Relaxed structures from a DFT study of BN adsorbed on Si-terminated C54-TiSi2(111)

They can include metastable forms and reference structures, such as a clean host or a free molecule. Learned potentials proposed many of the starting structures, and made any amorphous part.

A slab (BNSi48Ti24), relaxed in rev-vdW-DF2 with the first 30 atoms held:
74
Lattice="11.8869 0 0 -3.2621 11.4608 0 0 0 20" pbc="T T F"
Si 0.07 2.651 6
Si 6.014 2.651 6
Si 2.945 6.471 6
Si 8.889 6.471 6
Si -0.123 10.292 6
Si 5.82 10.292 6
Si 3.042 1.896 6.934
Si 8.986 1.896 6.934
Si -0.026 5.716 6.934
Si 5.917 5.716 6.934
Si 2.849 9.536 6.934
Si 8.792 9.536 6.934
Ti 5.072 0.384 7.256
Ti 11.016 0.384 7.256
Ti 2.004 4.204 7.256
Ti 7.947 4.204 7.256
Ti -1.065 8.024 7.256
Ti 4.879 8.024 7.256
Ti -0.968 3.448 8.19
Ti 4.975 3.448 8.19
Ti 1.907 7.269 8.19
Ti 7.85 7.269 8.19
Ti -1.162 11.089 8.19
Ti 4.782 11.089 8.19
Si 1.062 1.936 8.512
Si 7.005 1.936 8.512
Si 3.937 5.757 8.512
Si 9.88 5.757 8.512
Si 0.868 9.577 8.512
Si 6.812 9.577 8.512
Si 4.052 1.199 9.424
Si 9.909 1.231 9.43
Si 6.854 5.042 9.444
Si 3.823 8.836 9.448
Si 0.909 5.012 9.47
Si -2.136 8.849 9.469
Si 2.921 3.435 9.738
Si 8.844 3.474 9.715
Si -0.15 7.277 9.737
Si 5.798 7.276 9.737
Si 2.735 11.067 9.726
Si 8.643 11.092 9.714
Si 5.885 2.704 10.543
Si 2.82 6.483 10.537
Si 8.743 6.533 10.537
Si 5.697 10.341 10.531
Si -0.196 10.339 10.578
Si -0.078 2.709 10.684
Ti 2.024 1.161 11.005
Ti 7.916 1.185 11.131
Ti -1.093 5.032 11.139
Ti 4.871 4.996 11.128
Ti 1.83 8.791 11.077
Ti 7.751 8.867 11.158
Ti 4.941 0.433 11.889
Ti 10.876 0.499 11.912
Ti 1.806 4.151 11.943
Ti 7.747 4.291 11.875
Ti -1.161 8.105 11.931
Ti 4.722 8.082 11.9
Si 9.729 2.767 12.184
Si 0.756 6.548 12.247
Si -2.194 10.421 12.244
Si 3.808 2.707 12.273
Si 6.679 6.595 12.269
Si 3.599 10.365 12.287
B 0.812 2.005 12.713
N 0.891 0.606 12.823
Si 6.153 2.584 12.899
Si 3.066 6.394 12.9
Si 9.014 6.457 12.888
Si 0.259 10.078 12.935
Si 5.937 10.272 12.886
Si -0.297 3.575 13.388

A slab (BNSi48Ti24), relaxed in rev-vdW-DF2 with the first 30 atoms held:
74
Lattice="11.8869 0 0 -3.2621 11.4608 0 0 0 20" pbc="T T F"
Si 0.07 2.651 6
Si 6.014 2.651 6
Si 2.945 6.471 6
Si 8.889 6.471 6
Si -0.123 10.292 6
Si 5.82 10.292 6
Si 3.042 1.896 6.934
Si 8.986 1.896 6.934
Si -0.026 5.716 6.934
Si 5.917 5.716 6.934
Si 2.849 9.536 6.934
Si 8.792 9.536 6.934
Ti 5.072 0.384 7.256
Ti 11.016 0.384 7.256
Ti 2.004 4.204 7.256
Ti 7.947 4.204 7.256
Ti -1.065 8.024 7.256
Ti 4.879 8.024 7.256
Ti -0.968 3.448 8.19
Ti 4.975 3.448 8.19
Ti 1.907 7.269 8.19
Ti 7.85 7.269 8.19
Ti -1.162 11.089 8.19
Ti 4.782 11.089 8.19
Si 1.062 1.936 8.512
Si 7.005 1.936 8.512
Si 3.937 5.757 8.512
Si 9.88 5.757 8.512
Si 0.868 9.577 8.512
Si 6.812 9.577 8.512
Si 4.003 1.199 9.442
Si 9.94 1.218 9.478
Si 0.938 5.032 9.453
Si 6.857 5.011 9.458
Si -2.161 8.839 9.451
Si 3.823 8.858 9.45
Si 2.926 3.459 9.74
Si 8.862 3.457 9.744
Si -0.153 7.275 9.713
Si 5.789 7.255 9.731
Si 8.647 11.084 9.726
Si 2.72 11.091 9.758
Si 5.862 2.651 10.509
Si 2.85 6.531 10.531
Si 8.736 6.518 10.546
Si 5.672 10.341 10.522
Si -0.06 2.742 10.552
Si -0.218 10.302 10.585
Ti 1.946 1.179 10.939
Ti -1.101 5.021 11.121
Ti 4.866 4.987 11.134
Ti 1.851 8.826 11.13
Ti 7.715 8.828 11.13
Ti 7.923 1.184 11.165
Ti 1.91 4.269 11.9
Ti 7.741 4.253 11.896
Ti -1.148 8.029 11.923
Ti 4.76 8.125 11.891
Ti 4.792 0.394 11.951
Ti 11.134 0.543 11.994
Si 0.803 6.533 12.195
Si -2.232 10.2 12.181
Si 9.716 2.752 12.254
Si 6.686 6.571 12.271
Si 3.619 10.421 12.335
Si 3.546 2.558 12.652
Si 5.969 2.661 12.845
N 1.271 0.377 12.87
Si 0.041 3.016 12.943
Si 3.138 6.419 12.893
Si 9.03 6.388 12.9
Si 5.993 10.383 12.854
B 2.699 0.469 12.968
Si 0.258 9.876 13.009

A slab (BNSi48Ti24), relaxed in rev-vdW-DF2 with the first 30 atoms held:
74
Lattice="11.8869 0 0 -3.2621 11.4608 0 0 0 20" pbc="T T F"
Si 0.07 2.651 6
Si 6.014 2.651 6
Si 2.945 6.471 6
Si 8.889 6.471 6
Si -0.123 10.292 6
Si 5.82 10.292 6
Si 3.042 1.896 6.934
Si 8.986 1.896 6.934
Si -0.026 5.716 6.934
Si 5.917 5.716 6.934
Si 2.849 9.536 6.934
Si 8.792 9.536 6.934
Ti 5.072 0.384 7.256
Ti 11.016 0.384 7.256
Ti 2.004 4.204 7.256
Ti 7.947 4.204 7.256
Ti -1.065 8.024 7.256
Ti 4.879 8.024 7.256
Ti -0.968 3.448 8.19
Ti 4.975 3.448 8.19
Ti 1.907 7.269 8.19
Ti 7.85 7.269 8.19
Ti -1.162 11.089 8.19
Ti 4.782 11.089 8.19
Si 1.062 1.936 8.512
Si 7.005 1.936 8.512
Si 3.937 5.757 8.512
Si 9.88 5.757 8.512
Si 0.868 9.577 8.512
Si 6.812 9.577 8.512
Si -2.11 8.845 9.442
Si 3.996 1.19 9.471
Si 9.939 1.198 9.455
Si 0.945 5.024 9.456
Si 6.862 5.022 9.459
Si 3.803 8.851 9.458
Si 2.923 3.436 9.736
Si 8.855 3.458 9.721
Si -0.145 7.257 9.748
Si 5.774 7.266 9.701
Si 2.733 11.088 9.738
Si 8.676 11.089 9.754
Si -0.039 2.687 10.538
Si 5.868 2.713 10.539
Si 2.83 6.526 10.544
Si -0.252 10.295 10.515
Si 8.793 6.514 10.584
Si 5.69 10.399 10.654
Ti 7.71 8.817 10.913
Ti 1.993 1.156 11.149
Ti 7.892 1.207 11.069
Ti -1.054 4.996 11.128
Ti 4.854 5.007 11.15
Ti 1.818 8.819 11.164
Ti 4.971 0.418 11.916
Ti 10.885 0.397 11.925
Ti 1.88 4.263 11.898
Ti 7.86 4.267 11.939
Ti -1.283 8.062 11.93
Ti 4.783 8.062 11.89
Si 9.779 2.677 12.198
Si 6.807 6.539 12.154
Si 3.798 10.395 12.237
Si 3.836 2.727 12.257
Si 0.735 6.558 12.299
Si -2.518 10.239 12.625
Si -0.078 10.3 12.848
Si 0.229 2.585 12.899
Si 6.186 2.598 12.894
Si 3.078 6.452 12.903
Si 9.294 6.112 12.999
N 7.117 8.214 12.992
B 8.592 8.168 12.954
Si 6.331 9.928 13.04

A slab (BNSi48Ti24), relaxed in rev-vdW-DF2 with the first 30 atoms held:
74
Lattice="11.8869 0 0 -3.2621 11.4608 0 0 0 20" pbc="T T F"
Si 0.07 2.651 6
Si 6.014 2.651 6
Si 2.945 6.471 6
Si 8.889 6.471 6
Si -0.123 10.292 6
Si 5.82 10.292 6
Si 3.042 1.896 6.934
Si 8.986 1.896 6.934
Si -0.026 5.716 6.934
Si 5.917 5.716 6.934
Si 2.849 9.536 6.934
Si 8.792 9.536 6.934
Ti 5.072 0.384 7.256
Ti 11.016 0.384 7.256
Ti 2.004 4.204 7.256
Ti 7.947 4.204 7.256
Ti -1.065 8.024 7.256
Ti 4.879 8.024 7.256
Ti -0.968 3.448 8.19
Ti 4.975 3.448 8.19
Ti 1.907 7.269 8.19
Ti 7.85 7.269 8.19
Ti -1.162 11.089 8.19
Ti 4.782 11.089 8.19
Si 1.062 1.936 8.512
Si 7.005 1.936 8.512
Si 3.937 5.757 8.512
Si 9.88 5.757 8.512
Si 0.868 9.577 8.512
Si 6.812 9.577 8.512
Si 3.973 1.219 9.437
Si -2.096 8.852 9.443
Si 9.917 1.227 9.461
Si 0.937 5.02 9.457
Si 6.857 5.028 9.451
Si 3.813 8.865 9.472
Si 2.925 3.469 9.738
Si 8.865 3.468 9.738
Si -0.135 7.255 9.719
Si 2.723 11.113 9.715
Si 8.639 11.081 9.699
Si 5.784 7.278 9.755
Si -0.059 2.686 10.519
Si 5.862 2.699 10.534
Si 2.836 6.528 10.543
Si 8.775 6.478 10.538
Si -0.173 10.377 10.512
Si 5.697 10.352 10.71
Ti 7.774 8.796 11.024
Ti 1.982 1.179 11.146
Ti 7.902 1.216 11.131
Ti -1.059 4.999 11.128
Ti 4.875 5.013 11.132
Ti 1.773 8.808 11.103
Ti 10.829 0.424 11.915
Ti 4.847 0.467 11.853
Ti 1.862 4.278 11.901
Ti 7.787 4.265 11.891
Ti -1.16 8.041 11.879
Ti 4.838 8.193 11.972
Si -2.278 10.347 12.179
Si 3.515 10.394 12.19
Si 3.789 2.775 12.278
Si 9.708 2.753 12.294
Si 0.781 6.563 12.28
Si 6.707 6.563 12.285
B 6.67 9.79 12.767
N 8.043 9.993 12.838
Si 0.157 2.623 12.872
Si 6.12 2.6 12.889
Si 9.051 6.412 12.898
Si 3.128 6.478 12.893
Si 0.024 10.186 12.912
Si 5.342 11.148 13.435
